Relaxed structures from a DFT study of a free-standing 0.48 nm thick (0001) film of MoP (P-6m2); 3 atomic layers, both faces P-terminated

They can include metastable forms, forms that only their symmetry keeps from distorting, and reference structures, such as a clean host or a free molecule. Many lattices were held, and may come from another functional.

A film (1 Mo and 2 P atoms), relaxed in PBEsol:
3
Lattice="3.2359 0 0 1.618 2.8024 0 0 0 18.2" pbc="T T F"
P 1.618 0.934 7.513
Mo 0 0 9.1
P 1.618 0.934 10.687

A film (1 Mo and 2 P atoms), relaxed in r2SCAN:
3
Lattice="3.2359 0 0 1.618 2.8024 0 0 0 18.2" pbc="T T F"
P 1.618 0.934 7.51
Mo 0 0 9.1
P 1.618 0.934 10.69
